Relaxed surfaces of Ag2SiZnSe4 (I-4)

Miller indices refer to the conventional cell with roughly a = 5.9 Å, c = 10.9 Å. A slab's termination, or an adsorbate's site, needn't be the most stable one. Unless it was free, the lattice is the bulk crystal's, which may come from another functional.

A (101) slab (6 Ag, 12 Se, 3 Si and 3 Zn atoms), relaxed in r2SCAN+rVV10 with the first 10 atoms held:
24
Lattice="5.9547 0 0 -2.9774 6.1259 0 0 0 29.1353" pbc="T T F"
Se 1.406 5.199 11.527
Ag 2.977 3.232 12.404
Se 1.255 1.338 13.149
Ag 0 5.571 13.705
Se -1.406 3.525 14.538
Si 0 1.785 15.006
Se 1.723 6.097 15.606
Zn 2.977 4.124 16.307
Se 1.406 2.305 16.731
Ag 2.977 0.338 17.608
Se 0.834 4.198 7.684
Ag 2.817 5.593 8.147
Ag 2.701 2.843 8.856
Se 1.707 0.454 9.407
Si 0.036 4.699 9.765
Se -1.234 2.897 10.396
Zn 0 0.895 11.158
Se -1.706 4.554 18.306
Ag 0.24 2.935 19.075
Se 4.71 0.794 19.543
Si 3.061 5.128 20.218
Zn 2.726 1.265 20.788
Se 1.773 3.448 21.052
Se -1.492 5.687 21.846

A (110) slab (12 Ag, 24 Se, 6 Si and 6 Zn atoms), relaxed in r2SCAN+rVV10:
48
Lattice="8.4213 0 0 0 10.7074 0 0 0 27.0319" pbc="T T F"
Se 0.312 4.261 7.32
Se 4.75 9.61 7.316
Ag 3.224 7.85 8.081
Zn 1.517 2.675 8.37
Se 6.811 6.922 8.785
Se 5.859 1.681 9.208
Si 0.004 5.432 9.242
Si 4.325 10.67 9.201
Se 2.076 0.674 9.288
Se 2.063 6.412 9.7
Ag 4.797 5.757 9.805
Ag 7.668 0.106 9.984
Ag 1.946 2.554 11.145
Se 8.253 4.104 11.145
Ag 6.331 7.78 11.206
Se 4.298 9.477 11.209
Zn 6.282 2.644 11.413
Zn 2.301 8.092 11.457
Se 4.221 3.989 11.63
Se 0.133 9.23 11.757
Se 6.568 1.26 13.44
Se 1.847 1.352 13.525
Si 4.174 5.315 13.502
Ag 0.06 5.394 13.466
Se 2.363 6.705 13.507
Si 0.036 10.668 13.529
Ag 4.151 0.04 13.565
Se 6.063 6.614 13.592
Se 4.077 3.876 15.275
Se 8.411 9.342 15.402
Zn 1.91 2.738 15.575
Zn 6.35 7.997 15.619
Ag 6.3 2.426 15.826
Se 8.334 4.123 15.823
Ag 2.264 7.908 15.887
Se 4.379 9.458 15.887
Ag 4.964 5.46 17.048
Ag 7.835 0.403 17.227
Se 2.148 1.059 17.332
Se 2.134 6.028 17.744
Si 4.207 0.078 17.79
Si 8.306 5.316 17.831
Se 6.773 7.035 17.824
Se 5.821 1.568 18.247
Zn 2.694 8.029 18.662
Ag 0.987 2.496 18.951
Se 7.882 4.257 19.716
Se 3.898 9.615 19.712

A (101) slab (12 Ag, 24 Se, 6 Si and 6 Zn atoms), relaxed in r2SCAN+rVV10 with the first 22 atoms held:
48
Lattice="6.8111 0 0 -1.6051 10.7113 0 0 0 30.0123" pbc="T T F"
Se -0.147 1.818 11.527
Se 2.456 7.174 11.527
Ag 4.208 1.265 12.404
Ag 0 6.621 12.404
Se 3.258 3.642 13.149
Se -0.95 8.998 13.149
Ag 0.803 2.92 13.705
Ag 3.406 8.276 13.705
Se -0.423 5.079 14.538
Se 2.179 10.435 14.538
Si 4.208 4.576 15.006
Si 0 9.931 15.006
Se 0.523 1.141 15.606
Se 3.126 6.497 15.606
Zn 5.011 0.875 16.307
Zn 0.803 6.231 16.307
Se 4.062 3.084 16.731
Se -0.147 8.439 16.731
Ag 1.605 2.53 17.608
Ag 4.208 7.886 17.608
Se 0.655 4.908 18.353
Se 3.258 10.263 18.353
Se 5.798 2.781 7.798
Se 1.843 7.883 7.76
Ag 6.121 0.386 8.267
Ag -0.114 6.887 8.954
Ag 3.689 1.872 9.055
Se 2.077 3.919 9.185
Se 4.856 8.924 9.392
Si 2.577 8.582 9.693
Si -0.036 3.329 9.764
Se 5.653 5.191 10.524
Se 1.536 10.529 10.463
Zn 3.26 4.955 10.987
Zn -0.823 10.328 11.02
Ag 5.101 3.942 18.942
Ag 0.907 9.142 18.984
Se 1.358 0.794 19.573
Se 3.774 6.188 19.624
Si 5.943 0.55 20.129
Si 1.614 5.652 20.259
Zn 2.607 2.444 20.747
Zn 4.887 7.856 20.796
Se 4.989 2.401 21.028
Se 0.445 7.475 21.092
Ag 2.129 9.239 21.516
Se 1.588 4.206 21.943
Se 4.478 9.871 21.985

A (211) slab (10 Ag, 20 Se, 5 Si and 5 Zn atoms), relaxed in r2SCAN+rVV10 with the first 14 atoms held:
40
Lattice="6.8111 0 0 -0.9978 10.7849 0 0 0 27.0391" pbc="T T F"
Se 5.291 2.971 11.15
Si 5.813 9.141 11.723
Se 3.634 9.725 12.086
Ag 5.011 5.272 12.369
Se 2.556 5.998 12.92
Ag 4.208 1.403 13.015
Se 1.752 2.394 13.319
Zn 2.408 8.319 13.661
Se 0.085 9.065 13.734
Si 1.605 4.45 14.307
Se 6.237 5.034 14.67
Ag 0.803 0.581 14.953
Se 5.159 1.307 15.504
Ag 5.813 7.497 15.599
Se 5.059 4.66 7.731
Se 4.05 1.123 7.896
Ag 0.633 5.567 8.118
Se 2.323 7.635 8.132
Ag 6.131 0.286 8.89
Zn 4.231 6.571 8.931
Si 4.185 3.029 9.108
Se 2.056 3.729 9.558
Ag 2.615 9.805 9.57
Ag 1.807 6.573 10.479
Se 0.178 10.655 10.468
Se 5.907 7.114 10.688
Zn 0.813 2.285 11.012
Se 3.331 8.489 15.932
Zn 5.065 3.582 16.255
Se 2.739 4.429 16.306
Si 3.261 10.555 16.948
Se 2.055 0.355 17.362
Ag 1.066 2.814 17.483
Ag 3.053 6.593 17.814
Se 0.279 7.197 17.989
Zn -0.517 9.457 18.077
Se 5.699 3.684 18.643
Si 5.443 5.902 18.857
Se 4.335 10.466 18.903
Se 3.967 6.669 20.215

A (103) slab (8 Ag, 16 Se, 4 Si and 4 Zn atoms), relaxed in r2SCAN+rVV10 with the first 12 atoms held:
32
Lattice="5.9547 0 0 -2.9774 10.4137 0 0 0 26.3442" pbc="T T F"
Ag 2.977 0.199 11.027
Se 1.406 2.341 11.25
Zn 2.977 4.129 11.792
Se 1.723 6.188 12.171
Si 2.977 8.059 12.557
Se 1.571 9.8 13.022
Ag 0 1.575 13.323
Se 4.232 3.492 13.787
Ag 0 5.505 14.088
Se -1.571 7.647 14.312
Zn 0 9.435 14.853
Se 1.723 1.08 15.232
Se 0.914 3.221 7.478
Se 1.442 7.398 7.709
Ag 2.851 1.833 8.119
Ag 2.52 5.146 8.446
Se 4.81 0.717 9.145
Zn 2.617 8.722 9.127
Si -0.014 2.712 9.454
Ag 0.362 6.631 9.9
Se 4.588 4.515 9.994
Se -1.62 8.48 10.777
Si 3.003 2.914 15.618
Se 1.716 4.801 16.033
Ag 3.378 6.867 16.605
Se 1.191 8.598 16.821
Ag -0.127 0.461 17.127
Zn -0.268 4.464 17.266
Se 4.269 2.558 17.479
Si -0.658 8.281 18.06
Se -1.175 6.186 18.706
Se -1.667 9.857 19.094
